Relaxed surfaces of SrIrIn2 (Cmcm)

Miller indices refer to the conventional cell with roughly a = 4.3 Å, b = 10.9 Å, c = 8.0 Å. A slab's termination, or an adsorbate's site, needn't be the most stable one. Unless it was free, the lattice is the bulk crystal's, which may come from another functional.

A (010) slab with Sr2 beyond the crystal's formula (8 In, 4 Ir and 6 Sr atoms), relaxed in PBEsol:
18
Lattice="4.2873 0 0 0 8.0542 0 0 0 27.6111" pbc="T T F"
Sr 0 2.014 7.954
Sr 0 6.041 9.13
In 2.144 0.407 10.048
In 2.144 3.62 10.048
Ir 0 2.014 10.778
Ir 2.144 6.041 11.407
In 0 4.445 12.165
In 0 7.636 12.165
Sr 2.144 2.014 13.15
Sr 2.144 6.041 14.461
In 0 0.418 15.447
In 0 3.609 15.447
Ir 2.144 2.014 16.205
Ir 0 6.041 16.833
In 2.144 4.434 17.563
In 2.144 7.647 17.563
Sr 0 2.014 18.481
Sr 0 6.041 19.657

A (010) slab with Sr2 beyond the crystal's formula (16 In, 8 Ir and 10 Sr atoms), relaxed in PBEsol:
34
Lattice="4.2873 0 0 0 16.1084 0 0 0 27.6111" pbc="T T F"
Sr 0 10.057 7.918
Sr 0 5.983 9.137
Sr 0 14.158 9.094
In 2.144 8.441 10.018
In 2.144 11.686 9.99
In 2.144 0.52 10.083
In 2.144 3.536 10.1
Ir 0 10.061 10.741
Ir 0 2.029 10.785
Ir 2.144 14.148 11.301
Ir 2.144 5.998 11.362
In 0 7.609 12.141
In 0 12.524 12.099
In 0 4.423 12.225
In 0 15.729 12.186
Sr 2.144 10.071 13.117
Sr 2.144 2.018 13.21
Sr 2.144 14.09 14.401
Sr 2.144 6.037 14.494
In 0 0.379 15.425
In 0 11.686 15.386
In 0 3.585 15.512
In 0 8.499 15.47
Ir 2.144 10.111 16.249
Ir 2.144 1.96 16.31
Ir 0 14.079 16.826
Ir 0 6.047 16.87
In 2.144 12.572 17.511
In 2.144 15.588 17.528
In 2.144 4.423 17.621
In 2.144 7.667 17.593
Sr 0 1.95 18.517
Sr 0 10.125 18.474
Sr 0 6.051 19.693

A (010) slab with In2Sr2 beyond the crystal's formula (18 In, 8 Ir and 10 Sr atoms), relaxed in PBEsol:
36
Lattice="8.0542 0 0 0 8.5745 0 0 0 27.6111" pbc="T T F"
Sr 2.014 0 7.9
In 2.014 4.287 8.152
Sr 6.041 4.287 9.026
Sr 6.041 0 9.144
In 0.423 2.15 10.038
In 3.604 2.15 10.038
In 0.423 6.425 10.038
In 3.604 6.425 10.038
Ir 2.014 0 10.734
Ir 2.014 4.287 10.881
Ir 6.041 2.161 11.346
Ir 6.041 6.414 11.346
In 4.448 4.287 12.148
In 7.634 4.287 12.148
In 4.453 0 12.158
In 7.628 0 12.158
Sr 2.014 2.121 13.162
Sr 2.014 6.454 13.162
Sr 6.041 2.121 14.449
Sr 6.041 6.454 14.449
In 0.426 0 15.454
In 3.601 0 15.454
In 0.42 4.287 15.463
In 3.607 4.287 15.463
Ir 2.014 2.161 16.265
Ir 2.014 6.414 16.265
Ir 6.041 4.287 16.73
Ir 6.041 0 16.877
In 4.45 2.15 17.573
In 7.631 2.15 17.573
In 4.45 6.425 17.573
In 7.631 6.425 17.573
Sr 2.014 0 18.467
Sr 2.014 4.287 18.585
In 6.041 4.287 19.459
Sr 6.041 0 19.711

A (010) slab (8 In, 4 Ir and 4 Sr atoms), relaxed in PBEsol:
16
Lattice="4.2873 0 0 0 8.0542 0 0 0 24.9396" pbc="T T F"
Sr 0 6.041 7.801
In 2.144 0.493 8.73
In 2.144 3.534 8.73
Ir 0 2.014 9.429
Ir 2.144 6.041 9.934
In 0 4.441 10.839
In 0 7.64 10.839
Sr 2.144 2.014 11.844
Sr 2.144 6.041 13.096
In 0 0.414 14.101
In 0 3.613 14.101
Ir 2.144 2.014 15.006
Ir 0 6.041 15.511
In 2.144 4.52 16.21
In 2.144 7.561 16.21
Sr 0 2.014 17.139

A (010) slab with In4Sr4 beyond the crystal's formula (16 In, 6 Ir and 10 Sr atoms), relaxed in PBEsol:
32
Lattice="4.2873 0 0 0 16.1084 0 0 0 27.6111" pbc="T T F"
Sr 0 10.051 7.955
Sr 0 5.991 9.133
Sr 0 14.168 9.081
In 2.144 8.429 10.041
In 2.144 11.706 10.01
In 2.144 0.609 10.134
In 2.144 3.462 10.143
Ir 0 10.068 10.778
Ir 2.144 14.231 11.272
Ir 2.144 5.926 11.357
In 0 7.597 12.141
In 0 12.547 12.078
In 0 4.445 12.243
In 0 15.721 12.203
Sr 2.144 10.064 13.116
Sr 2.144 2.035 13.309
Sr 2.144 14.074 14.302
Sr 2.144 6.044 14.495
In 0 0.387 15.408
In 0 11.663 15.368
In 0 3.561 15.533
In 0 8.511 15.47
Ir 2.144 1.878 16.339
Ir 2.144 10.182 16.254
Ir 0 6.041 16.833
In 2.144 12.647 17.468
In 2.144 15.5 17.477
In 2.144 4.402 17.601
In 2.144 7.68 17.57
Sr 0 1.94 18.53
Sr 0 10.117 18.478
Sr 0 6.057 19.656

A (010) slab with In2 beyond the crystal's formula (10 In, 4 Ir and 4 Sr atoms), relaxed in PBEsol:
18
Lattice="4.2873 0 0 0 8.0542 0 0 0 27.6111" pbc="T T F"
In 0 2.014 8.138
Sr 0 6.041 9.034
In 2.144 0.435 10.063
In 2.144 3.592 10.063
Ir 0 2.014 10.847
Ir 2.144 6.041 11.288
In 0 4.463 12.161
In 0 7.618 12.161
Sr 2.144 2.014 13.171
Sr 2.144 6.041 14.44
In 0 0.436 15.451
In 0 3.591 15.451
Ir 2.144 2.014 16.323
Ir 0 6.041 16.764
In 2.144 4.462 17.549
In 2.144 7.619 17.549
Sr 0 2.014 18.577
In 0 6.041 19.473
